Relaxed structures from a DFT study of these cases:
- N on O's site with added H near the interface of amorphous SiO2 on amorphous InGaZnO4 (model 2)
- N on O's site near the interface of amorphous SiO2 on amorphous InGaZnO4 (model 2)

They can include metastable forms and reference structures, such as a clean host or a free molecule. Learned potentials proposed many of the starting structures, and made any amorphous part.

A periodic cell (Ga20HIn20NO149Si35Zn20, charge +2), relaxed in r2SCAN:
246
Lattice="11 0 0 0 11 0 0 0 26.7144" pbc="T T T"
In 8.382 5.849 0.113
In 10.998 9.047 0.071
O 3.477 9.087 0.099
Zn 9.024 1.195 0.24
O 6.992 1.505 0.191
Zn 10.716 3.557 0.612
O 7.223 4.005 0.584
O 6.637 6.947 0.744
Zn 5.872 0.216 0.944
O 6.756 9.517 0.922
O 9.736 10.574 1.03
Ga 2.54 10.522 1.103
Zn 2.67 7.572 1.215
O 9.715 7.831 1.294
Zn 2.35 2.544 1.709
O 3.925 6.238 1.724
O 4.228 0.043 1.8
O 9.562 2.432 1.834
O 1.461 9.171 1.834
O 1.028 4.069 2.021
O 9.079 5.354 2.106
O 1.625 0.843 2.193
In 8.443 9.225 2.257
Zn 10.691 6.593 2.369
Zn 10.554 0.715 2.471
In 7.879 3.444 2.583
In 5.696 6.654 2.605
O 3.477 3.284 3.032
O 1.465 6.831 2.974
In 2.797 5.224 3.187
O 6.607 1.999 3.393
Ga 4.581 10.233 3.448
O 7.451 7.634 3.454
O 8.959 10.803 3.543
Ga 1.675 8.576 3.649
O 6.743 5.064 3.651
O 3.578 8.716 3.733
In 0.028 3.558 3.761
Ga 8.483 5.988 3.838
O 6.378 10.17 3.799
Zn 4.809 2.359 4.017
Zn 1.927 0.816 4.291
O 0.135 1.583 4.25
Ga 7.354 0.659 4.445
O 9.135 4.061 4.402
O 10.042 6.762 4.442
O 3.879 0.578 4.51
O 4.419 6.2 4.472
O 0.945 9.976 4.655
O 1.519 4.608 5.075
Zn 6.911 8.652 5.129
Zn 10.069 10.993 5.174
Ga 5.742 5.102 5.334
Ga 3.744 7.647 5.515
O 4.588 3.583 5.633
O 1.841 7.737 5.583
O 8.643 1.296 5.664
O 5.052 8.945 6.009
Ga 2.757 3.562 6.089
In 0.274 6.313 6.075
O 6.677 6.726 6.125
O 8.363 9.549 6.083
O 2.313 1.751 6.229
O 6.193 0.934 6.259
In 9.005 3.222 6.387
O 7.05 4.218 6.426
Ga 1.133 9.439 6.491
In 4.344 10.982 6.505
O 10.973 10.912 6.94
O 9.587 5.293 7.082
Zn 6.111 2.683 7.238
O 4.012 6.616 7.162
Zn 7.868 0.398 7.315
Ga 7.796 5.816 7.294
O 2.723 9.837 7.31
Ga 0.848 1.46 7.377
O 10.846 2.983 7.377
Zn 5.623 7.705 7.525
O 10.921 8.276 7.458
Ga 9.126 8.851 7.564
O 2.77 3.998 7.87
O 8.039 2.279 8.165
O 1.077 6.065 8.213
Ga 2.94 5.801 8.384
O 8.318 7.402 8.363
O 4.447 0.558 8.585
Zn 10.911 4.508 8.559
Zn 3.322 2.348 8.808
O 8.443 10.148 8.774
O 1.602 1.407 9.049
O 5.338 3.052 8.986
O 7.181 5.324 9.02
O 5.507 8.737 9.064
Ga 0.682 7.755 9.247
In 3.603 9.637 9.2
O 2.615 7.693 9.67
Ga 8.613 2.716 9.848
Ga 5.694 4.648 9.817
Ga 8.728 6.202 9.851
O 3.906 5.399 10.011
O 0.531 9.534 9.977
Zn 9.926 10.637 9.981
O 9.529 4.412 10.107
O 9.992 1.564 10.311
In 7.145 9.02 10.267
In 5.364 1.287 10.367
O 10.403 7.005 10.354
Ga 0.772 2.056 10.541
O 3.568 2.347 10.867
O 1.236 3.822 10.961
O 7.294 2.171 11.076
O 3.544 10.506 11.107
O 7.899 7.199 11.183
Ga 3.536 7.085 11.277
Ga 3.131 4.123 11.36
O 6.181 10.602 11.391
O 8.838 9.813 11.507
O 5.989 4.839 11.59
In 1.569 10.042 11.696
Zn 10.771 4.789 11.834
O 5.211 7.781 11.839
O 1.128 1.096 12.049
In 9.673 8.011 12.294
In 7.801 0.513 12.398
O 2.75 5.718 12.35
O 2.676 8.311 12.47
Zn 6.327 3.409 12.776
In 6.663 6.458 12.768
In 4.511 9.574 12.767
O 4.064 3.5 13.006
O 10.72 6.314 12.989
In 2.74 1.776 13.148
O 0.332 9.209 13.31
H 9.965 2.542 13.43
O 9.931 3.525 13.38
Zn 1.415 7.077 13.401
O 6.306 1.694 13.563
O 7.659 4.76 13.672
O 9.181 0.891 13.82
O 8.171 7.626 13.813
O 2.5 10.692 13.822
In 3.483 5.044 14.275
O 5.544 10.391 14.334
O 5.262 6.307 14.42
Si 8.897 4.187 14.527
Si 1.182 9.992 14.511
Si 5.665 0.908 14.843
O 2.146 3.083 14.751
Si 9.607 0.09 15.15
O 0.222 0.069 15.203
O 4.17 1.538 15.179
O 2.236 6.482 15.17
O 8.895 9.636 15.197
Si 8.206 8.196 15.33
O 8.259 3.062 15.503
N 9.773 5.024 15.728
O 4.095 8.255 15.745
O 1.565 8.932 15.655
Si 5.358 7.246 15.761
Si 3.166 2.614 15.904
O 6.679 8.139 15.86
Si 2.583 7.781 16.113
O 6.567 1.186 16.168
O 4.048 4.003 16.2
O 9.047 7.361 16.434
O 9.159 0.821 16.512
Si 7.976 1.888 16.592
O 5.204 6.228 17.014
Si 9.386 5.937 17.129
O 2.498 2.051 17.209
Si 4.726 4.774 17.502
O 2.493 7.558 17.692
O 8.19 5.184 17.932
O 5.943 3.888 18.003
O 8.049 2.513 18.071
O 10.515 6.231 18.243
O 0.463 0.828 18.361
Si 1.741 1.816 18.607
Si 7.443 3.909 18.608
O 3.617 4.841 18.643
O 1.247 3.219 19.229
Si 2.54 7.933 19.271
O 9.794 9.765 19.336
O 2.982 9.459 19.532
Si 10.726 0.085 19.604
O 2.834 1.1 19.566
Si 10.822 6.58 19.808
O 1.091 7.571 19.863
O 3.603 7.019 20.056
O 7.442 3.954 20.212
Si 3.761 5.426 20.164
O 9.802 1.153 20.412
Si 2.541 10.746 20.416
O 9.649 7.433 20.543
O 0.091 5.167 20.573
O 0.945 10.653 20.599
Si 1.196 3.978 20.663
O 5.227 5.195 20.727
Si 9.242 8.994 20.697
O 2.62 4.676 21.014
O 7.651 9.054 21.044
Si 6.479 4.474 21.42
O 0.942 2.83 21.777
Si 9.324 0.606 21.867
O 9.796 10.003 21.903
O 3.228 10.869 21.853
O 7.704 0.55 21.972
O 5.881 3.238 22.277
O 7.256 5.538 22.322
O 5.567 9.899 22.315
Si 7.16 10.027 22.273
O 9.989 1.536 23.003
Si 4.344 10.698 22.992
Si 0.424 2.273 23.196
O 9.56 5.006 23.428
O 8.801 7.435 23.421
O 4.926 1.105 23.533
Si 8.215 5.919 23.562
Si 5.326 2.657 23.66
O 7.755 9.742 23.765
O 1.356 1.236 24.05
O 3.957 3.39 24.206
O 0.446 3.508 24.226
O 3.729 9.889 24.247
O 0.899 6.033 24.293
Si 8.818 8.706 24.422
Si 10.738 4.916 24.505
O 6.476 2.901 24.792
O 3.203 7.339 24.812
O 10.246 9.248 24.883
O 7.516 5.682 24.972
Si 3.944 8.699 25.314
Si 2.027 6.384 25.396
O 5.543 8.435 25.43
Si 1.183 1.29 25.671
Si 3.452 3.545 25.73
O 8.12 8.211 25.835
O 2.715 4.968 25.934
O 10.203 4.938 26.063
O 10.771 1.868 26.222
O 2.375 2.37 26.275
O 1.488 10.832 26.298
Si 6.362 2.966 26.406
Si 6.674 8.294 26.548
O 1.284 7.171 26.606
O 4.747 3.207 26.7

A periodic cell (Ga20HIn20NO149Si35Zn20, charge +2), relaxed in r2SCAN:
246
Lattice="11 0 0 0 11 0 0 0 26.7144" pbc="T T T"
O 4.716 3.202 -0.002
In 10.959 9.033 0.036
In 8.387 5.871 0.13
O 3.45 9.062 0.089
Zn 8.998 1.176 0.243
O 6.969 1.508 0.181
Zn 10.704 3.541 0.613
O 7.199 4.011 0.583
O 6.617 6.944 0.737
Zn 5.849 0.212 0.92
O 6.724 9.511 0.908
O 9.705 10.54 0.982
Ga 2.513 10.5 1.092
Zn 2.645 7.552 1.208
O 9.684 7.783 1.249
Zn 2.345 2.526 1.729
O 3.912 6.231 1.724
O 4.205 0.029 1.774
O 9.554 2.42 1.84
O 1.438 9.146 1.827
O 1.022 4.062 2.016
O 9.071 5.339 2.111
O 1.601 0.824 2.165
In 8.442 9.222 2.22
Zn 10.552 0.692 2.435
Zn 10.687 6.592 2.354
In 7.874 3.451 2.573
In 5.685 6.657 2.601
O 1.452 6.815 2.994
O 3.466 3.274 3.055
In 2.792 5.213 3.187
O 6.608 1.996 3.367
O 7.444 7.639 3.44
Ga 4.569 10.237 3.427
O 8.947 10.775 3.531
Ga 1.674 8.571 3.638
In 0.017 3.541 3.747
O 6.738 5.069 3.656
O 3.577 8.712 3.722
Ga 8.478 5.997 3.831
O 6.36 10.172 3.788
Zn 4.825 2.36 4.019
Zn 1.924 0.795 4.232
O 0.162 1.593 4.286
Ga 7.389 0.644 4.376
O 9.135 4.072 4.4
O 10.031 6.784 4.432
O 3.865 0.587 4.476
O 4.421 6.205 4.473
O 0.959 9.971 4.648
Zn 10.091 0.043 5.144
O 1.524 4.595 5.085
Zn 6.9 8.67 5.108
Ga 5.745 5.114 5.337
Ga 3.752 7.66 5.503
O 8.618 1.304 5.635
O 4.602 3.589 5.639
O 1.852 7.741 5.59
In 0.291 6.311 6.03
O 5.035 8.968 6.014
Ga 2.77 3.543 6.084
O 6.693 6.749 6.126
O 8.314 9.561 6.112
O 6.151 0.958 6.272
O 2.383 1.725 6.295
In 8.997 3.214 6.363
O 7.052 4.24 6.442
In 4.296 0.034 6.485
Ga 1.14 9.447 6.48
O 10.971 10.904 6.947
O 9.603 5.304 7.06
Zn 6.103 2.693 7.238
O 4.038 6.621 7.156
Zn 7.831 0.381 7.259
O 10.851 2.964 7.343
Ga 7.811 5.832 7.282
O 2.716 9.856 7.328
Ga 0.864 1.445 7.372
Zn 5.632 7.736 7.51
O 10.936 8.278 7.462
Ga 9.149 8.873 7.547
O 2.792 3.989 7.872
O 8.038 2.272 8.141
O 1.122 6.075 8.198
Ga 2.976 5.781 8.357
O 8.367 7.417 8.375
Zn 10.944 4.511 8.473
O 4.457 0.574 8.6
Zn 3.319 2.335 8.811
O 8.46 10.164 8.77
O 5.367 3.066 9.019
O 7.179 5.366 9.025
O 1.589 1.421 9.066
O 5.524 8.709 9.094
Ga 0.721 7.756 9.217
In 3.643 9.66 9.192
O 2.642 7.744 9.683
Ga 8.651 2.734 9.79
Ga 5.707 4.677 9.823
Ga 8.756 6.201 9.821
Zn 9.965 10.664 9.931
O 9.555 4.425 10.026
O 3.937 5.429 10.008
O 0.51 9.496 10.015
In 7.2 9.041 10.225
O 9.995 1.574 10.298
In 5.376 1.302 10.372
O 10.501 6.905 10.356
Ga 0.753 2.111 10.538
O 3.593 2.371 10.892
O 1.278 3.885 10.883
O 7.36 2.199 11.068
O 3.589 10.547 11.114
O 7.973 7.221 11.175
Ga 3.142 4.167 11.348
Ga 3.569 7.149 11.267
O 6.225 10.616 11.37
Zn 10.997 5.185 11.521
O 8.887 9.832 11.494
O 5.998 4.874 11.623
In 1.603 10.075 11.676
O 5.248 7.801 11.885
O 1.124 1.111 12.014
O 2.747 5.799 12.315
In 9.71 8.057 12.304
In 7.845 0.508 12.369
O 2.733 8.382 12.483
Zn 6.621 3.41 12.61
In 6.731 6.493 12.742
In 4.566 9.627 12.775
O 3.931 3.569 13.024
O 10.745 6.375 13.007
In 2.754 1.792 13.078
O 0.368 9.243 13.323
Zn 1.437 7.176 13.394
O 6.261 1.785 13.458
O 10.401 3.493 13.538
O 8.02 4.693 13.459
O 8.161 7.713 13.82
O 2.509 10.76 13.825
O 8.906 0.752 14.034
H 0.189 3.217 14.056
In 3.563 5.163 14.23
O 5.586 10.494 14.345
Si 9.209 4.18 14.372
O 5.422 6.257 14.454
Si 1.201 10.055 14.515
O 1.97 2.923 14.735
Si 5.681 1.04 14.78
O 2.27 6.535 15.145
O 0.189 0.091 15.202
O 4.186 1.625 15.17
Si 9.573 0.011 15.275
Si 8.271 8.098 15.394
O 9.043 9.496 15.502
O 8.467 3.334 15.704
O 4.183 8.229 15.703
O 1.654 9.007 15.652
Si 5.43 7.202 15.805
Si 3.063 2.604 15.864
O 6.646 1.434 16.046
N 9.621 4.468 16.013
O 6.762 8.066 15.987
Si 2.649 7.829 16.087
O 3.871 4.05 16.171
O 9.086 7.021 16.283
O 9.177 0.849 16.611
Si 8.04 1.949 16.659
O 5.167 6.168 17.023
O 2.482 2.042 17.216
Si 9.219 5.725 17.223
Si 4.598 4.739 17.498
O 2.561 7.58 17.66
O 5.765 3.774 18.011
O 7.904 5.206 17.982
O 8 2.552 18.131
O 10.359 6.028 18.303
O 0.441 0.805 18.364
Si 1.715 1.802 18.609
Si 7.246 3.88 18.661
O 3.518 4.872 18.657
O 1.21 3.202 19.235
Si 2.487 7.925 19.246
O 9.769 9.74 19.328
O 2.916 9.447 19.533
Si 10.696 0.065 19.607
O 2.805 1.087 19.572
O 1 7.532 19.712
Si 10.757 6.516 19.818
O 3.492 7.015 20.106
Si 3.689 5.426 20.189
O 7.308 3.902 20.253
O 9.76 1.133 20.399
Si 2.502 10.737 20.426
O 9.607 7.406 20.539
O 0.081 5.147 20.63
O 0.907 10.646 20.613
Si 1.167 3.936 20.686
O 5.167 5.225 20.732
Si 9.204 8.972 20.69
O 2.593 4.625 21.045
O 7.612 9.039 21.024
Si 6.376 4.465 21.466
O 0.909 2.772 21.773
O 7.663 0.535 21.945
Si 9.283 0.587 21.859
O 9.757 9.984 21.889
O 3.197 10.859 21.855
O 5.754 3.228 22.288
O 5.53 9.884 22.301
Si 7.122 10.012 22.259
O 7.189 5.501 22.358
O 9.949 1.506 22.999
Si 4.309 10.672 22.997
Si 0.386 2.239 23.202
O 9.522 5.001 23.426
O 8.731 7.423 23.393
O 4.891 1.071 23.56
Si 8.172 5.903 23.579
Si 5.257 2.631 23.687
O 7.73 9.739 23.744
O 1.322 1.212 24.056
O 3.888 3.354 24.226
O 0.404 3.489 24.207
O 3.687 9.846 24.232
O 0.873 6.007 24.286
Si 8.787 8.691 24.4
Si 10.703 4.898 24.5
O 6.423 2.906 24.791
O 3.179 7.3 24.811
O 10.231 9.2 24.834
O 7.499 5.677 24.998
Si 3.914 8.665 25.308
Si 1.993 6.359 25.398
O 5.516 8.414 25.414
Si 1.153 1.266 25.679
Si 3.409 3.524 25.756
O 8.089 8.218 25.817
O 2.67 4.945 25.952
O 10.182 4.917 26.059
O 10.743 1.854 26.217
O 2.344 2.341 26.289
O 1.459 10.801 26.284
Si 6.335 2.972 26.411
Si 6.646 8.287 26.536
O 1.254 7.155 26.602

A periodic cell (Ga20HIn20NO149Si35Zn20, charge +1, net moment 1 μB), relaxed in r2SCAN:
246
Lattice="11 0 0 0 11 0 0 0 26.7144" pbc="T T T"
In 8.38 5.854 0.12
In 10.975 9.036 0.059
O 3.469 9.071 0.104
Zn 9.014 1.175 0.244
O 6.981 1.497 0.171
Zn 10.706 3.545 0.62
O 7.218 3.999 0.574
O 6.625 6.939 0.741
O 6.75 9.512 0.914
Zn 5.873 0.215 0.954
O 9.722 10.547 0.993
Ga 2.525 10.514 1.1
Zn 2.656 7.562 1.222
O 9.699 7.798 1.276
Zn 2.349 2.538 1.724
O 3.923 6.235 1.722
O 4.218 0.034 1.785
O 9.547 2.422 1.827
O 1.445 9.16 1.828
O 1.018 4.066 2.024
O 9.065 5.34 2.11
O 1.616 0.837 2.17
In 8.454 9.228 2.243
Zn 10.557 0.707 2.445
Zn 10.684 6.581 2.368
In 7.875 3.443 2.582
In 5.69 6.654 2.61
O 3.496 3.294 3.015
O 1.459 6.821 2.974
In 2.799 5.221 3.192
O 6.602 1.988 3.367
O 7.448 7.632 3.448
Ga 4.567 10.235 3.44
O 8.934 10.792 3.539
Ga 1.666 8.571 3.644
O 6.736 5.061 3.657
O 3.569 8.713 3.72
In 0.025 3.558 3.77
Ga 8.476 5.986 3.842
O 6.359 10.169 3.785
Zn 4.815 2.362 4.017
Zn 1.92 0.804 4.256
O 0.151 1.598 4.269
Ga 7.369 0.648 4.412
O 9.131 4.068 4.407
O 10.039 6.758 4.441
O 3.867 0.588 4.487
O 4.418 6.208 4.468
O 0.948 9.976 4.642
Zn 10.081 0.045 5.146
O 1.524 4.604 5.08
Zn 6.893 8.663 5.112
Ga 5.735 5.106 5.341
Ga 3.736 7.657 5.508
O 8.625 1.315 5.648
O 4.585 3.59 5.624
O 1.834 7.738 5.577
O 5.035 8.959 6.002
Ga 2.761 3.557 6.096
In 0.271 6.311 6.073
O 6.676 6.726 6.126
O 8.316 9.552 6.097
O 6.17 0.944 6.255
O 2.354 1.741 6.265
In 9.004 3.223 6.389
O 7.041 4.222 6.442
In 4.311 0.018 6.493
Ga 1.117 9.448 6.479
O 10.967 10.915 6.937
O 9.575 5.301 7.102
O 4.017 6.618 7.145
Zn 7.856 0.383 7.279
Zn 6.123 2.671 7.256
Ga 7.776 5.811 7.311
O 2.711 9.838 7.299
Ga 0.855 1.456 7.371
O 10.862 2.991 7.359
O 10.905 8.27 7.44
Zn 5.618 7.722 7.508
Ga 9.111 8.846 7.551
O 2.794 4.006 7.875
O 8.047 2.269 8.155
O 1.093 6.064 8.19
Ga 2.959 5.808 8.38
O 8.288 7.413 8.377
O 4.452 0.56 8.583
Zn 10.929 4.506 8.557
Zn 3.327 2.349 8.804
O 8.443 10.148 8.764
O 1.606 1.408 9.045
O 5.373 3.042 9.013
O 7.177 5.318 9.053
O 5.49 8.707 9.076
Ga 0.686 7.746 9.223
In 3.602 9.648 9.181
O 2.628 7.69 9.646
Ga 8.641 2.701 9.825
Ga 8.743 6.191 9.842
Ga 5.7 4.631 9.868
Zn 9.942 10.623 9.949
O 3.93 5.408 10.011
O 0.546 9.519 9.961
O 9.539 4.398 10.104
In 7.165 8.991 10.227
O 10.009 1.543 10.261
O 10.416 6.974 10.313
In 5.339 1.288 10.392
Ga 0.769 2.067 10.527
O 3.568 2.371 10.844
O 1.224 3.846 10.917
O 7.344 2.165 11.082
O 3.557 10.53 11.088
Ga 3.569 7.097 11.244
O 7.919 7.179 11.188
O 6.192 10.585 11.35
Ga 3.099 4.127 11.363
O 8.848 9.782 11.474
O 5.948 4.786 11.668
In 1.578 10.048 11.679
Zn 10.813 4.899 11.781
O 5.242 7.759 11.851
O 1.113 1.084 12.019
O 2.755 5.767 12.319
In 9.673 8.013 12.305
In 7.791 0.458 12.382
O 2.714 8.345 12.437
Zn 6.711 3.373 12.696
In 4.536 9.577 12.729
In 6.713 6.426 12.771
O 3.836 3.502 13.036
O 10.758 6.379 12.966
In 2.67 1.757 13.177
O 0.338 9.221 13.296
Zn 1.441 7.13 13.361
O 6.221 1.721 13.477
O 10.26 3.598 13.541
O 7.957 4.731 13.497
O 8.165 7.621 13.85
O 2.48 10.697 13.823
O 9.057 0.785 13.86
H 0.048 3.301 14.033
In 3.529 5.12 14.235
O 5.513 10.426 14.305
O 5.338 6.281 14.438
Si 1.16 10.008 14.507
Si 9.053 4.16 14.554
Si 5.623 0.956 14.788
O 1.941 2.934 14.817
O 2.24 6.497 15.149
O 0.193 0.077 15.198
Si 9.572 0.056 15.177
O 4.127 1.579 15.155
O 8.95 9.573 15.304
O 8.221 3.057 15.407
Si 8.214 8.161 15.382
O 1.56 8.947 15.649
O 4.097 8.249 15.709
Si 5.365 7.248 15.77
Si 3.075 2.603 15.897
N 9.826 4.936 15.863
O 6.674 8.144 15.897
O 6.533 1.212 16.108
Si 2.581 7.796 16.093
O 3.926 4.033 16.164
O 9.128 0.833 16.516
Si 7.948 1.911 16.519
O 9.012 7.318 16.495
O 5.144 6.223 17.008
Si 9.357 5.907 17.191
O 2.55 2.053 17.274
Si 4.652 4.765 17.471
O 2.492 7.578 17.675
O 7.998 2.526 18.007
O 5.873 3.871 17.95
O 8.117 5.195 17.962
O 10.475 6.204 18.315
O 0.466 0.838 18.379
Si 1.743 1.828 18.641
Si 7.371 3.894 18.573
O 3.575 4.84 18.643
O 1.234 3.231 19.252
Si 2.531 7.94 19.257
O 9.784 9.771 19.346
O 2.963 9.468 19.527
Si 10.715 0.091 19.611
O 2.817 1.113 19.623
Si 10.816 6.581 19.854
O 1.09 7.569 19.862
O 3.598 7.027 20.039
O 7.368 3.892 20.182
Si 3.749 5.433 20.158
O 9.79 1.161 20.418
Si 2.522 10.739 20.435
O 0.095 5.179 20.635
O 9.659 7.45 20.593
O 0.926 10.646 20.611
Si 1.196 3.985 20.69
O 5.215 5.207 20.719
Si 9.236 9.007 20.713
O 2.622 4.686 21.028
O 7.643 9.067 21.048
Si 6.448 4.442 21.405
O 0.949 2.826 21.792
Si 9.31 0.62 21.876
O 9.783 10.02 21.916
O 3.208 10.833 21.872
O 7.69 0.56 21.983
O 5.825 3.219 22.262
O 7.256 5.477 22.313
O 5.561 9.898 22.325
Si 7.154 10.033 22.285
O 9.976 1.552 23.008
Si 4.331 10.682 23.006
Si 0.419 2.273 23.208
O 9.56 5.005 23.43
O 8.744 7.421 23.398
O 4.901 1.095 23.544
Si 8.198 5.893 23.559
Si 5.298 2.648 23.66
O 7.756 9.743 23.77
O 1.345 1.228 24.052
O 3.933 3.384 24.205
O 0.445 3.508 24.234
O 0.896 6.027 24.292
O 3.719 9.873 24.257
Si 8.807 8.681 24.413
Si 10.732 4.915 24.513
O 6.458 2.899 24.777
O 3.201 7.322 24.812
O 10.251 9.184 24.854
O 7.511 5.659 24.973
Si 3.937 8.682 25.323
Si 2.021 6.375 25.401
O 5.537 8.422 25.426
Si 1.177 1.279 25.676
Si 3.439 3.535 25.735
O 8.108 8.194 25.826
O 2.704 4.958 25.938
O 10.198 4.934 26.067
O 10.765 1.86 26.219
O 2.369 2.357 26.273
O 1.485 10.815 26.283
Si 6.357 2.962 26.396
Si 6.666 8.287 26.548
O 1.278 7.161 26.606
O 4.742 3.201 26.692

A periodic cell (Ga20HIn20NO149Si35Zn20, charge +1, net moment 1 μB), relaxed in r2SCAN:
246
Lattice="11 0 0 0 11 0 0 0 26.7144" pbc="T T T"
In 8.395 5.867 0.129
In 10.982 9.044 0.057
O 3.471 9.086 0.09
Zn 9.024 1.181 0.245
O 6.99 1.506 0.182
Zn 10.714 3.551 0.621
O 7.225 4.009 0.58
O 6.634 6.951 0.738
O 6.752 9.521 0.918
Zn 5.877 0.225 0.961
O 9.73 10.553 0.998
Ga 2.53 10.524 1.098
Zn 2.665 7.574 1.216
O 9.703 7.8 1.271
Zn 2.355 2.546 1.724
O 3.927 6.248 1.723
O 4.222 0.039 1.791
O 9.555 2.427 1.829
O 1.454 9.166 1.826
O 1.025 4.071 2.026
O 9.075 5.344 2.114
O 1.621 0.845 2.171
In 8.46 9.233 2.242
Zn 10.562 0.714 2.449
Zn 10.689 6.59 2.371
In 7.88 3.445 2.585
In 5.697 6.665 2.607
O 3.506 3.304 3.011
O 1.464 6.828 2.976
In 2.803 5.228 3.192
O 6.606 1.994 3.377
O 7.454 7.64 3.449
Ga 4.568 10.241 3.446
O 8.937 10.796 3.544
Ga 1.673 8.577 3.645
O 6.738 5.068 3.654
O 3.573 8.719 3.726
In 0.028 3.564 3.771
Ga 8.48 5.991 3.842
O 6.36 10.174 3.793
Zn 4.815 2.367 4.023
Zn 1.922 0.807 4.259
O 0.155 1.604 4.274
Ga 7.371 0.65 4.42
O 9.133 4.069 4.408
O 10.041 6.765 4.441
O 3.866 0.593 4.496
O 4.417 6.212 4.473
O 0.953 9.979 4.644
O 1.527 4.608 5.083
Zn 6.896 8.668 5.118
Zn 10.082 0.051 5.152
Ga 5.737 5.11 5.336
Ga 3.739 7.659 5.518
O 4.584 3.596 5.631
O 1.837 7.742 5.582
O 8.623 1.317 5.658
O 5.036 8.962 6.009
Ga 2.76 3.564 6.107
In 0.273 6.318 6.075
O 6.672 6.73 6.121
O 8.312 9.563 6.112
O 6.167 0.946 6.268
O 2.358 1.746 6.283
In 9.002 3.224 6.393
O 7.045 4.224 6.432
In 4.31 0.016 6.503
Ga 1.119 9.453 6.483
O 10.971 10.922 6.938
O 9.581 5.303 7.088
Zn 6.117 2.68 7.246
O 4.016 6.627 7.163
Zn 7.854 0.389 7.294
Ga 7.786 5.82 7.295
O 2.711 9.837 7.311
Ga 0.853 1.463 7.381
O 10.856 2.993 7.37
O 10.905 8.281 7.444
Zn 5.627 7.728 7.516
Ga 9.109 8.856 7.565
O 2.777 4.014 7.886
O 8.044 2.277 8.171
O 1.078 6.073 8.203
Ga 2.944 5.818 8.39
O 8.287 7.412 8.363
O 4.438 0.559 8.596
Zn 10.909 4.516 8.558
Zn 3.317 2.348 8.811
O 8.444 10.154 8.784
O 5.34 3.051 8.993
O 7.189 5.313 9.025
O 1.593 1.419 9.062
O 5.503 8.733 9.073
Ga 0.678 7.764 9.231
In 3.6 9.637 9.196
O 2.618 7.684 9.664
Ga 5.701 4.644 9.828
Ga 8.731 6.204 9.846
Ga 8.615 2.716 9.853
O 3.915 5.402 10.017
O 0.551 9.545 9.964
Zn 9.934 10.634 9.979
O 9.538 4.41 10.111
O 9.988 1.561 10.329
O 10.385 7.032 10.312
In 7.155 9.014 10.263
In 5.367 1.285 10.369
Ga 0.766 2.06 10.555
O 3.572 2.345 10.877
O 1.241 3.82 10.986
O 7.296 2.17 11.083
O 3.547 10.508 11.105
O 7.9 7.192 11.187
Ga 3.548 7.082 11.273
Ga 3.139 4.123 11.366
O 6.19 10.598 11.39
O 8.848 9.804 11.508
O 5.996 4.83 11.6
In 1.572 10.042 11.697
O 5.223 7.773 11.841
Zn 10.772 4.788 11.857
O 1.13 1.093 12.057
In 9.68 7.999 12.292
In 7.812 0.509 12.395
O 2.767 5.719 12.352
O 2.688 8.313 12.463
Zn 6.353 3.403 12.795
In 6.677 6.45 12.778
In 4.522 9.57 12.753
O 4.072 3.498 13.014
O 10.739 6.331 12.963
In 2.749 1.775 13.142
O 0.339 9.223 13.31
H 9.968 2.537 13.446
O 9.924 3.518 13.402
Zn 1.423 7.077 13.385
O 6.307 1.675 13.568
O 7.665 4.76 13.685
O 9.195 0.872 13.815
O 8.182 7.617 13.829
O 2.507 10.697 13.828
In 3.49 5.047 14.274
O 5.531 10.375 14.335
O 5.262 6.312 14.424
Si 1.188 9.997 14.513
Si 8.886 4.166 14.561
Si 5.665 0.889 14.848
O 2.15 3.079 14.75
O 0.229 0.068 15.217
Si 9.612 0.082 15.154
O 4.175 1.533 15.184
O 2.242 6.48 15.171
O 8.905 9.628 15.209
Si 8.213 8.188 15.347
O 8.199 3.031 15.486
O 1.568 8.932 15.655
N 9.786 4.999 15.757
Si 5.361 7.25 15.765
O 4.095 8.255 15.764
Si 3.172 2.612 15.899
O 6.675 8.148 15.857
Si 2.581 7.778 16.113
O 6.557 1.135 16.184
O 4.053 4.002 16.199
O 9.159 0.822 16.51
O 9.023 7.365 16.476
Si 7.958 1.874 16.583
O 5.213 6.226 17.017
Si 9.38 5.932 17.138
O 2.505 2.058 17.209
Si 4.732 4.772 17.499
O 2.482 7.555 17.694
O 5.94 3.883 18.01
O 8.195 5.175 17.959
O 8.033 2.492 18.07
O 10.517 6.229 18.252
O 0.468 0.83 18.357
Si 1.746 1.82 18.602
Si 7.446 3.894 18.608
O 3.619 4.843 18.639
O 1.25 3.22 19.23
Si 2.539 7.93 19.271
O 9.799 9.767 19.33
O 2.981 9.457 19.532
Si 10.729 0.088 19.597
O 2.837 1.1 19.562
Si 10.823 6.579 19.81
O 1.096 7.567 19.876
O 3.608 7.019 20.053
O 7.436 3.927 20.216
Si 3.766 5.425 20.159
O 9.805 1.157 20.404
Si 2.542 10.747 20.412
O 9.653 7.437 20.546
O 0.093 5.168 20.582
O 0.947 10.657 20.595
Si 1.198 3.979 20.664
O 5.229 5.191 20.727
Si 9.245 8.997 20.691
O 2.624 4.678 21.01
O 7.653 9.061 21.033
Si 6.474 4.454 21.419
O 0.947 2.829 21.775
O 3.233 10.873 21.847
Si 9.324 0.611 21.859
O 9.796 10.01 21.894
O 7.704 0.556 21.959
O 5.863 3.219 22.268
O 7.247 5.507 22.335
O 5.57 9.903 22.306
Si 7.163 10.032 22.266
O 9.988 1.541 22.994
Si 4.345 10.693 22.99
Si 0.424 2.275 23.194
O 9.562 5.012 23.431
O 8.766 7.433 23.402
O 4.925 1.096 23.544
Si 8.208 5.911 23.57
Si 5.322 2.651 23.663
O 7.764 9.752 23.753
O 1.354 1.236 24.045
O 3.953 3.385 24.202
O 0.445 3.51 24.22
O 3.724 9.875 24.233
O 0.903 6.029 24.289
Si 8.816 8.7 24.41
Si 10.738 4.917 24.509
O 6.476 2.905 24.785
O 3.207 7.331 24.806
O 10.257 9.21 24.854
O 7.525 5.681 24.986
Si 3.941 8.694 25.311
Si 2.029 6.381 25.395
O 5.542 8.437 25.423
Si 1.183 1.289 25.669
Si 3.451 3.54 25.73
O 8.113 8.222 25.823
O 2.717 4.965 25.93
O 10.208 4.936 26.065
O 10.771 1.869 26.214
O 2.376 2.367 26.267
O 1.49 10.827 26.281
Si 6.367 2.97 26.403
Si 6.672 8.3 26.546
O 1.286 7.168 26.601
O 4.75 3.208 26.692
